Relaxed structures: P2/c ScTaO4(110) on Pnma GdAlO3(100)

1 cell of ScTaO4(110) on 1 of GdAlO3(100), with [001] along [001]; the film is strained by +2.3% and −0.7% in the plane and −0.7% along its normal. The learned potential PET-MAD placed the film on the substrate, for up to three pairs of terminations. DFT then relaxed up to 6 Å on each side of the interface, with the rest of the substrate held and the rest of the film rigid, and the same atoms of each slab alone.

The interface (14 Al, 14 Gd, 82 O, 10 Sc and 10 Ta atoms), relaxed in r2SCAN+rVV10:
130
Lattice="5.2143 0 0 0 7.4027 0 0 0 50.4" pbc="T T F"
O 3.56 0.119 6.644
O 3.559 3.584 6.642
Gd 2.772 5.554 7.324
O 0.436 1.851 7.375
Al 5.09 0.094 7.642
Al 5.089 3.608 7.641
O 4.982 5.552 7.598
Gd 2.644 1.854 7.701
O 1.509 3.995 8.585
O 1.51 7.107 8.586
O 4.163 0.312 9.189
O 4.161 3.387 9.186
Gd 0.113 5.552 9.922
O 2.172 1.851 10.082
Al 2.604 0.015 10.178
Al 2.604 3.687 10.178
O 3.027 5.552 10.259
Gd 5.171 1.851 10.483
O 1.098 4.015 11.296
O 1.098 7.088 11.296
O 3.677 0.315 11.749
O 3.678 3.385 11.747
Gd 2.558 5.552 12.614
O 0.397 1.851 12.747
Al 0 0 12.829
Al 0 3.701 12.829
O 4.817 5.552 12.911
Gd 2.657 1.851 13.044
O 1.489 4.001 13.959
O 1.489 7.103 13.959
O 4.096 0.3 14.338
O 4.096 3.401 14.338
Gd 0.05 5.552 15.253
O 2.21 1.851 15.386
Al 2.607 0 15.468
Al 2.607 3.701 15.468
O 3.004 5.552 15.55
Gd 5.165 1.851 15.684
O 1.118 4.001 16.598
O 1.118 7.103 16.598
O 3.725 0.3 16.977
O 3.725 3.401 16.977
Gd 2.558 5.552 17.892
O 0.397 1.851 18.025
Al 0 0 18.107
Al 0 3.701 18.107
O 4.817 5.552 18.189
Gd 2.657 1.851 18.322
O 1.506 3.99 19.209
O 1.499 7.114 19.221
O 4.102 0.288 19.636
O 4.104 3.409 19.638
Gd 0.038 5.558 20.508
O 2.246 1.848 20.699
Al 2.608 3.722 20.75
O 2.989 5.55 20.825
Al 2.614 7.381 20.758
Gd 5.139 1.844 20.978
O 1.074 3.941 21.77
O 1.102 7.156 21.81
O 3.707 0.239 22.357
O 3.689 3.46 22.354
O 0.172 1.846 23.332
Al 0.071 3.78 23.261
Gd 2.601 5.557 23.312
Al 0.099 7.328 23.304
O 4.854 5.557 23.419
Gd 2.441 1.845 23.541
O 1.53 3.841 24.305
O 1.559 7.259 24.405
O 2.522 1.973 25.725
O 2.994 5.404 25.754
Ta 2.164 3.792 26.327
Sc 2.428 7.334 26.337
O 0.481 4.209 26.844
O 4.296 0.452 26.875
O 3.049 3.443 27.984
O 1.407 7.019 28.042
Ta 4.899 0.525 28.62
Sc 4.846 4.206 28.673
O 0.498 2.235 28.817
O 3.944 6.045 28.902
O 3.233 0.947 29.614
O 1.432 4.743 29.707
Sc 2.247 2.745 29.883
Ta 2.273 6.418 29.891
O 0.628 7.379 30.442
O 4.026 3.675 30.564
O 3.04 6.33 31.614
O 1.262 2.648 31.718
Ta 4.823 3.627 32.28
Sc 4.814 7.293 32.257
O 3.846 1.707 32.494
O 0.424 5.319 32.467
O 1.378 0.377 33.328
O 3.168 3.988 33.302
Ta 2.196 2.067 33.518
Sc 2.203 5.806 33.541
O 0.54 3.046 34.079
O 3.976 6.768 34.185
O 2.967 2.016 35.253
O 1.19 5.736 35.357
Sc 4.741 2.978 35.896
Ta 4.75 6.716 35.919
O 0.351 1.005 36.106
O 3.774 4.795 36.133
O 3.096 7.076 36.941
O 1.305 3.465 36.968
Sc 2.13 1.491 37.18
Ta 2.123 5.155 37.157
O 0.467 6.134 37.718
O 3.904 2.453 37.824
O 2.915 5.099 38.873
O 1.088 1.422 38.996
Sc 4.679 6.054 39.527
Ta 4.652 2.366 39.56
O 3.682 0.446 39.785
O 0.279 4.043 39.764
O 2.982 2.743 40.553
O 1.226 6.548 40.567
Ta 2.017 0.849 40.805
Sc 2.08 4.585 40.777
O 0.299 1.717 41.419
O 3.89 5.399 41.438
O 2.701 0.857 42.527
O 1.322 4.718 42.625
Sc 4.469 1.4 43.148
Ta 4.812 5.101 43.051
O 4.316 3.403 43.735
O 4.808 6.839 43.802

The strained slab of P2/c ScTaO4(110) alone (40 O, 10 Sc and 10 Ta atoms), relaxed in r2SCAN+rVV10:
60
Lattice="5.2143 0 0 0 7.4027 0 0 0 32" pbc="T T F"
O 2.139 1.959 6.914
O 2.647 5.392 6.985
Sc 2.472 7.396 7.56
Ta 2.141 3.696 7.663
O 0.423 4.087 8.106
O 4.235 0.528 8.194
O 3.05 3.401 9.278
O 1.435 7.084 9.301
Ta 4.924 0.54 9.918
Sc 4.865 4.21 9.947
O 0.5 2.246 10.153
O 3.966 6.052 10.172
O 3.259 0.949 10.935
O 1.451 4.757 10.961
Sc 2.261 2.743 11.191
Ta 2.295 6.434 11.159
O 0.64 7.372 11.725
O 4.03 3.693 11.847
O 3.039 6.339 12.896
O 1.262 2.657 13.001
Sc 4.813 7.301 13.539
Ta 4.822 3.636 13.563
O 0.424 5.328 13.749
O 3.846 1.716 13.776
O 1.377 0.386 14.611
O 3.168 3.997 14.585
Ta 2.196 2.076 14.8
Sc 2.203 5.814 14.823
O 0.539 3.055 15.361
O 3.976 6.777 15.467
O 2.967 2.025 16.535
O 1.189 5.745 16.64
Sc 4.741 2.987 17.178
Ta 4.75 6.725 17.202
O 0.351 1.014 17.388
O 3.774 4.804 17.415
O 1.305 3.474 18.25
O 3.095 7.085 18.224
Ta 2.123 5.164 18.44
Sc 2.13 1.5 18.462
O 0.467 6.143 19
O 3.903 2.462 19.107
O 2.915 5.109 20.155
O 1.087 1.431 20.278
Ta 4.651 2.375 20.842
Sc 4.679 6.063 20.81
O 0.279 4.052 21.047
O 3.682 0.455 21.068
O 2.981 2.752 21.835
O 1.226 6.557 21.85
Ta 2.017 0.858 22.088
Sc 2.08 4.594 22.059
O 0.299 1.726 22.701
O 3.89 5.409 22.721
O 2.701 0.866 23.81
O 1.322 4.727 23.908
Ta 4.812 5.11 24.333
Sc 4.469 1.409 24.43
O 4.316 3.412 25.017
O 4.808 6.848 25.085
